Relaxed structures from a DFT study of acetic acid adsorbed on fluorinated monoclinic HfO2(-111), with 18.3 F per nm²

They can include metastable forms and reference structures, such as a clean host or a free molecule. Learned potentials proposed many of the starting structures, and made any amorphous part.

A slab (C2F48H4Hf36O50), relaxed in r2SCAN+rVV10 with the first 48 atoms held:
140
Lattice="11.8704 0 0 -4.9449 11.0328 0 0 0 32" pbc="T T F"
F 9.338 1.95 5.002
F 3.736 5.632 5
F -1.868 9.308 5
F 0.893 5.012 5.549
F 6.496 1.331 5.55
F 7.156 8.689 5.55
F 2.478 2.905 5.79
F 8.741 6.584 5.793
F 3.136 10.257 5.793
F -0.059 2.375 5.91
F 6.208 6.051 5.912
F 0.603 9.726 5.913
F 7.902 3.656 6.112
F 2.297 7.333 6.113
F -3.308 11.009 6.113
F 10.588 0.273 6.436
F 4.982 3.952 6.436
F -0.624 7.63 6.437
O 4.238 0.622 6.831
Hf 9.644 2.478 6.787
O -1.368 4.301 6.831
Hf 4.039 6.155 6.787
O 4.898 7.978 6.832
Hf -1.566 9.832 6.787
Hf 6.326 0.195 7.047
Hf 0.721 3.875 7.045
Hf 6.986 7.552 7.046
Hf 3.796 2.488 7.232
Hf -1.809 6.166 7.234
Hf 4.457 9.844 7.234
F 8.348 0.873 7.5
F 2.743 4.551 7.499
F -2.862 8.229 7.502
Hf 0.484 0.349 7.714
Hf 6.749 4.027 7.713
Hf 1.143 7.705 7.713
F 1.806 2.053 7.871
O 5.873 2.157 7.941
F 8.072 5.729 7.873
O 0.267 5.835 7.941
F 2.467 9.407 7.875
O 6.533 9.512 7.942
O -0.677 2.062 8.205
O 5.588 5.74 8.205
O -0.017 9.419 8.206
O 8.494 3.226 8.455
O 2.889 6.904 8.455
O -2.716 10.583 8.455
O 3.813 2.917 9.164
O -1.793 6.59 9.189
O 4.474 10.262 9.175
O 6.604 0.201 9.478
O 0.99 3.888 9.485
O 7.277 7.565 9.516
O 0.217 0.246 9.816
O 6.476 3.93 9.815
O 0.868 7.607 9.822
Hf 5.508 1.969 10.085
Hf -0.115 5.662 10.131
Hf 6.153 9.336 10.114
O 4.202 0.424 10.246
Hf -0.296 2.314 10.276
O -1.397 4.094 10.284
Hf 5.983 6.003 10.303
O 4.866 7.779 10.269
Hf 0.374 9.672 10.292
O 9.626 1.684 10.502
Hf 8.523 3.459 10.502
O 4.039 5.364 10.544
Hf 2.927 7.145 10.514
O -1.579 9.043 10.54
Hf -2.672 10.832 10.495
Hf 8.366 0.126 10.729
Hf 2.747 3.81 10.702
Hf -2.829 7.463 10.758
O 1.748 1.857 10.979
O 8.034 5.516 10.993
O 2.432 9.201 10.979
O 7.236 1.894 11.333
O 1.651 5.582 11.337
O -3.959 9.263 11.374
O 4.426 2.845 11.627
O -1.185 6.508 11.711
O 5.122 10.249 11.657
O -0.295 2.505 12.343
O 6.044 6.318 12.35
O 0.425 9.992 12.324
O 2.602 0.062 12.6
O 8.87 3.648 12.587
O 3.272 7.385 12.629
O 2.373 3.609 12.83
F 6.403 3.754 12.918
O -3.231 7.269 12.924
F 0.81 7.442 12.926
O 3.023 10.985 12.863
Hf 1.471 1.774 13.071
Hf 7.749 5.423 13.07
Hf 2.134 9.129 13.058
F 0.16 0.02 13.203
F 5.485 1.244 13.324
F -0.035 4.851 13.33
F 6.123 8.689 13.419
Hf 4.425 3.278 13.568
Hf -3.574 9.262 13.585
Hf 7.52 1.942 13.723
Hf 2.001 5.587 13.723
Hf -1.094 6.961 13.741
O -1.534 8.87 13.718
Hf 5.036 10.652 13.674
O 4.098 5.17 13.848
O 9.578 1.527 13.96
Hf -1.413 3.306 13.981
Hf -0.741 10.694 14.036
Hf 4.887 7.022 14.071
F -2.299 5.345 14.226
F 3.235 1.798 14.374
F 3.826 9.145 14.387
F 0.349 2.228 14.69
F 6.652 5.846 14.701
F 0.96 9.445 14.673
F 8.265 3.435 14.903
F -2.795 10.651 14.917
F 5.747 2.898 15.016
F 0.463 6.442 14.98
F 2.871 6.964 14.975
F 7.35 0.786 15.223
F 1.988 4.371 15.206
F 7.816 8.402 15.203
F 5.921 10.491 15.362
F 4.536 0.116 15.842
F -1.122 3.874 15.828
O -1.75 7.254 15.781
F 5.223 7.502 15.868
H -1.728 5.062 16.715
C -2.158 6.931 16.911
O -2.125 5.713 17.355
H 8.06 7.982 17.619
H -2.32 8.915 17.63
C -2.739 7.933 17.834
H -2.6 7.635 18.869

A slab (C2F48H4Hf36O50), relaxed in r2SCAN+rVV10 with the first 48 atoms held:
140
Lattice="11.8704 0 0 -4.9449 11.0328 0 0 0 32" pbc="T T F"
F 9.338 1.95 5.002
F 3.736 5.632 5
F -1.868 9.308 5
F 0.893 5.012 5.549
F 6.496 1.331 5.55
F 7.156 8.689 5.55
F 2.478 2.905 5.79
F 8.741 6.584 5.793
F 3.136 10.257 5.793
F -0.059 2.375 5.91
F 6.208 6.051 5.912
F 0.603 9.726 5.913
F 7.902 3.656 6.112
F 2.297 7.333 6.113
F -3.308 11.009 6.113
F 10.588 0.273 6.436
F 4.982 3.952 6.436
F -0.624 7.63 6.437
O 4.238 0.622 6.831
Hf 9.644 2.478 6.787
O -1.368 4.301 6.831
Hf 4.039 6.155 6.787
O 4.898 7.978 6.832
Hf -1.566 9.832 6.787
Hf 6.326 0.195 7.047
Hf 0.721 3.875 7.045
Hf 6.986 7.552 7.046
Hf 3.796 2.488 7.232
Hf -1.809 6.166 7.234
Hf 4.457 9.844 7.234
F 8.348 0.873 7.5
F 2.743 4.551 7.499
F -2.862 8.229 7.502
Hf 0.484 0.349 7.714
Hf 6.749 4.027 7.713
Hf 1.143 7.705 7.713
F 1.806 2.053 7.871
O 5.873 2.157 7.941
F 8.072 5.729 7.873
O 0.267 5.835 7.941
F 2.467 9.407 7.875
O 6.533 9.512 7.942
O -0.677 2.062 8.205
O 5.588 5.74 8.205
O -0.017 9.419 8.206
O 8.494 3.226 8.455
O 2.889 6.904 8.455
O -2.716 10.583 8.455
O 3.813 2.907 9.173
O -1.792 6.595 9.165
O 4.472 10.268 9.188
O 6.617 0.21 9.516
O 1 3.878 9.477
O 7.255 7.565 9.486
O 0.209 0.252 9.822
O 6.482 3.924 9.815
O 0.871 7.608 9.815
Hf 5.493 1.981 10.113
Hf -0.097 5.647 10.085
Hf 6.151 9.339 10.131
O -1.403 4.102 10.244
O 4.206 0.424 10.27
Hf -0.286 2.317 10.291
Hf 5.97 5.992 10.277
O 4.868 7.771 10.283
Hf 0.379 9.681 10.304
O 9.632 1.688 10.539
Hf 8.538 3.477 10.495
O 4.021 5.362 10.502
Hf 2.917 7.138 10.502
O -1.566 9.042 10.544
Hf -2.678 10.823 10.514
Hf 2.761 3.804 10.727
Hf -2.858 7.488 10.703
Hf 8.381 0.108 10.758
O 1.772 1.847 10.978
O 8.013 5.535 10.979
O 2.429 9.194 10.993
O 1.631 5.572 11.333
O -3.953 9.26 11.337
O 7.252 1.908 11.373
O -1.179 6.522 11.627
O 4.462 2.893 11.656
O 5.081 10.186 11.71
O -0.234 2.638 12.323
O 5.97 6.183 12.343
O 0.439 9.996 12.35
O 2.612 0.031 12.629
O 8.869 3.741 12.598
O 3.266 7.327 12.587
O -3.232 7.286 12.831
F 0.151 0.088 12.924
O 2.364 3.631 12.862
F 0.798 7.432 12.917
O 3.034 10.947 12.924
Hf 1.474 1.775 13.057
Hf 7.736 5.452 13.072
Hf 2.145 9.1 13.072
F 6.425 3.698 13.199
F -0.12 4.922 13.325
F 6.231 8.528 13.329
F 5.464 1.334 13.419
Hf 7.634 1.907 13.586
Hf -1.18 6.955 13.568
O 9.675 1.516 13.713
Hf 4.377 3.299 13.673
Hf 1.915 5.621 13.723
Hf -3.603 9.264 13.723
Hf 5.173 10.641 13.738
O -1.507 8.847 13.847
Hf -1.402 3.339 14.034
O 3.973 5.205 13.963
Hf 4.853 6.985 13.982
Hf -0.718 10.699 14.071
F 3.968 9.026 14.227
F 3.167 1.791 14.386
F -2.369 5.475 14.375
F 0.299 2.088 14.672
F 6.614 5.906 14.691
F 1.046 9.523 14.701
F 8.411 3.298 14.914
F 2.659 7.116 14.902
F 0.144 6.576 15.016
F 6.73 10.118 14.977
F -2.733 10.642 14.975
F 7.162 1.041 15.205
F 1.744 4.465 15.222
F 8.254 8.048 15.206
F 5.267 3.134 15.359
F -1.074 3.785 15.843
F 5.144 7.556 15.828
O 4.529 10.943 15.778
F 4.563 0.148 15.866
H 4.57 8.759 16.725
C 4.161 10.63 16.924
O 4.199 9.415 17.374
H 7.509 0.741 17.615
H 9.056 1.572 17.676
C 8.569 0.616 17.855
H 8.668 0.295 18.888

A slab (C2F48H4Hf36O50), relaxed in r2SCAN+rVV10 with the first 48 atoms held:
140
Lattice="11.8704 0 0 -4.9449 11.0328 0 0 0 32" pbc="T T F"
F 9.338 1.95 5.002
F 3.736 5.632 5
F -1.868 9.308 5
F 0.893 5.012 5.549
F 6.496 1.331 5.55
F 7.156 8.689 5.55
F 2.478 2.905 5.79
F 8.741 6.584 5.793
F 3.136 10.257 5.793
F -0.059 2.375 5.91
F 6.208 6.051 5.912
F 0.603 9.726 5.913
F 7.902 3.656 6.112
F 2.297 7.333 6.113
F -3.308 11.009 6.113
F 10.588 0.273 6.436
F 4.982 3.952 6.436
F -0.624 7.63 6.437
O 4.238 0.622 6.831
Hf 9.644 2.478 6.787
O -1.368 4.301 6.831
Hf 4.039 6.155 6.787
O 4.898 7.978 6.832
Hf -1.566 9.832 6.787
Hf 6.326 0.195 7.047
Hf 0.721 3.875 7.045
Hf 6.986 7.552 7.046
Hf 3.796 2.488 7.232
Hf -1.809 6.166 7.234
Hf 4.457 9.844 7.234
F 8.348 0.873 7.5
F 2.743 4.551 7.499
F -2.862 8.229 7.502
Hf 0.484 0.349 7.714
Hf 6.749 4.027 7.713
Hf 1.143 7.705 7.713
F 1.806 2.053 7.871
O 5.873 2.157 7.941
F 8.072 5.729 7.873
O 0.267 5.835 7.941
F 2.467 9.407 7.875
O 6.533 9.512 7.942
O -0.677 2.062 8.205
O 5.588 5.74 8.205
O -0.017 9.419 8.206
O 8.494 3.226 8.455
O 2.889 6.904 8.455
O -2.716 10.583 8.455
O 3.809 2.912 9.188
O -1.793 6.582 9.175
O 4.475 10.275 9.164
O 6.595 0.21 9.486
O 1.012 3.889 9.519
O 7.263 7.555 9.479
O 0.212 0.254 9.818
O 6.473 3.93 9.821
O 0.878 7.6 9.816
Hf 5.492 1.984 10.129
Hf -0.116 5.66 10.117
Hf 6.168 9.325 10.086
O 4.861 7.779 10.247
O 4.21 0.416 10.286
Hf -0.28 2.325 10.309
O -1.399 4.101 10.272
Hf 5.979 5.994 10.292
Hf 0.365 9.668 10.278
O 9.646 1.687 10.546
Hf 8.532 3.468 10.513
O 4.024 5.363 10.541
Hf 2.934 7.153 10.49
O -1.586 9.04 10.497
Hf -2.686 10.816 10.505
Hf 8.353 0.134 10.701
Hf -2.844 7.482 10.729
Hf 2.774 3.78 10.759
O 1.771 1.84 11.003
O 8.036 5.524 10.977
O 2.417 9.21 10.973
O 7.257 1.907 11.334
O -3.976 9.249 11.334
O 1.645 5.584 11.381
O 5.081 10.197 11.625
O 4.42 2.832 11.709
O -1.14 6.578 11.659
O 6.029 6.314 12.325
O 0.368 9.842 12.34
O -0.216 2.64 12.356
O 8.879 3.711 12.625
O 3.247 7.394 12.602
O -2.345 10.997 12.581
O 3.029 10.966 12.831
F 0.123 0.083 12.914
O 2.373 3.594 12.942
F 6.419 3.762 12.93
O -3.242 7.307 12.861
Hf 1.488 1.73 13.087
Hf 7.739 5.454 13.056
Hf 2.131 9.126 13.062
F 0.818 7.372 13.236
F 5.582 1.167 13.326
F 6.142 8.605 13.32
F -0.139 5.02 13.423
Hf 2.047 5.595 13.566
Hf 5.075 10.639 13.568
Hf 7.605 1.911 13.726
Hf 4.51 3.283 13.734
O 4.081 5.193 13.731
Hf -1.236 6.987 13.684
Hf -3.694 9.31 13.707
O 9.701 1.501 13.846
Hf 4.871 7.024 14.045
O -1.648 8.894 13.967
Hf -0.743 10.664 14
Hf -1.379 3.353 14.062
F 3.329 1.657 14.213
F -2.44 5.467 14.382
F 3.894 9.143 14.363
F 0.399 2.2 14.711
F 6.569 5.772 14.675
F 1.033 9.589 14.686
F 2.828 6.967 14.921
F -3.017 10.845 14.865
F 6.056 2.759 14.985
F 8.467 3.297 14.972
F 6.369 10.265 15.026
F 7.601 0.7 15.213
F 1.491 4.808 15.236
F 7.997 8.163 15.214
F -0.4 6.835 15.393
O 3.756 3.561 15.724
F 4.425 0.107 15.836
F 5.212 7.481 15.845
F -1.046 3.827 15.865
H 1.758 3.974 16.675
C 3.477 3.28 16.904
O 2.296 3.535 17.379
H 4.604 1.623 17.476
H 5.406 3.159 17.735
C 4.447 2.649 17.822
H 4.085 2.65 18.845

A slab (F48Hf36O48), relaxed in r2SCAN+rVV10 with the first 48 atoms held:
132
Lattice="11.8704 0 0 -4.9449 11.0328 0 0 0 28" pbc="T T F"
F 9.338 1.95 5.002
F 3.736 5.632 5
F -1.868 9.308 5
F 6.496 1.331 5.55
F 0.893 5.012 5.549
F 7.156 8.689 5.55
F 2.478 2.905 5.79
F 8.741 6.584 5.793
F 3.136 10.257 5.793
F -0.059 2.375 5.91
F 6.208 6.051 5.912
F 0.603 9.726 5.913
F 7.902 3.656 6.112
F 2.297 7.333 6.113
F -3.308 11.009 6.113
F 10.588 0.273 6.436
F 4.982 3.952 6.436
F -0.624 7.63 6.437
O 4.238 0.622 6.831
Hf 9.644 2.478 6.787
O -1.368 4.301 6.831
Hf 4.039 6.155 6.787
O 4.898 7.978 6.832
Hf -1.566 9.832 6.787
Hf 6.326 0.195 7.047
Hf 0.721 3.875 7.045
Hf 6.986 7.552 7.046
Hf 3.796 2.488 7.232
Hf -1.809 6.166 7.234
Hf 4.457 9.844 7.234
F 8.348 0.873 7.5
F 2.743 4.551 7.499
F -2.862 8.229 7.502
Hf 0.484 0.349 7.714
Hf 6.749 4.027 7.713
Hf 1.143 7.705 7.713
F 1.806 2.053 7.871
O 5.873 2.157 7.941
F 8.072 5.729 7.873
O 0.267 5.835 7.941
F 2.467 9.407 7.875
O 6.533 9.512 7.942
O -0.677 2.062 8.205
O 5.588 5.74 8.205
O -0.017 9.419 8.206
O 8.494 3.226 8.455
O 2.889 6.904 8.455
O -2.716 10.583 8.455
O 3.811 2.913 9.171
O -1.794 6.591 9.172
O 4.471 10.269 9.172
O 6.601 0.202 9.479
O 0.996 3.879 9.478
O 7.261 7.556 9.479
O 0.211 0.251 9.816
O 6.477 3.929 9.815
O 0.871 7.606 9.815
Hf 5.503 1.972 10.088
Hf -0.101 5.649 10.089
Hf 6.164 9.327 10.089
O 4.211 0.419 10.269
Hf -0.292 2.311 10.297
O -1.394 4.097 10.268
Hf 5.973 5.988 10.297
O 4.871 7.774 10.269
Hf 0.368 9.666 10.298
O 9.631 1.684 10.536
Hf 8.53 3.47 10.513
O 4.026 5.361 10.536
Hf 2.925 7.147 10.513
O -1.579 9.039 10.536
Hf -2.68 10.825 10.514
Hf 8.342 0.131 10.717
Hf 2.737 3.808 10.716
Hf -2.868 7.486 10.717
O 1.761 1.851 10.988
O 8.026 5.529 10.988
O 2.421 9.206 10.989
O 7.244 1.903 11.331
O 1.639 5.58 11.33
O -3.966 9.258 11.332
O 4.431 2.863 11.638
O -1.174 6.541 11.639
O 5.092 10.218 11.639
O -0.263 2.55 12.353
O 6.003 6.227 12.353
O 0.397 9.905 12.354
O 2.652 0.049 12.606
O 8.918 3.726 12.605
O 3.313 7.404 12.605
F 0.171 0.049 12.94
O 2.366 3.621 12.858
F 6.436 3.727 12.94
O -3.239 7.297 12.859
F 0.831 7.404 12.94
O 3.026 10.975 12.859
Hf 1.491 1.756 13.087
Hf 7.757 5.433 13.088
Hf 2.152 9.111 13.088
F 5.497 1.215 13.314
F -0.108 4.892 13.315
F 6.157 8.57 13.315
Hf 4.444 3.284 13.574
Hf -1.161 6.962 13.575
Hf 5.105 10.64 13.575
Hf 7.519 1.898 13.766
Hf 1.914 5.576 13.767
Hf -3.691 9.253 13.767
O 9.608 1.475 13.97
Hf -1.41 3.3 14.034
O 4.003 5.152 13.97
Hf 4.855 6.977 14.034
O -1.602 8.83 13.97
Hf -0.75 10.655 14.034
F 3.252 1.828 14.377
F -2.352 5.504 14.377
F 3.913 9.182 14.377
F 0.338 2.124 14.692
F 6.603 5.801 14.692
F 0.998 9.478 14.692
F 8.313 3.39 14.905
F 2.708 7.067 14.906
F -2.896 10.743 14.907
F 5.774 2.862 15.013
F 0.169 6.54 15.013
F 6.435 10.217 15.013
F 7.356 0.752 15.258
F 1.751 4.43 15.258
F 8.016 8.107 15.258
F 4.51 0.15 15.817
F -1.097 3.826 15.818
F 5.17 7.505 15.817
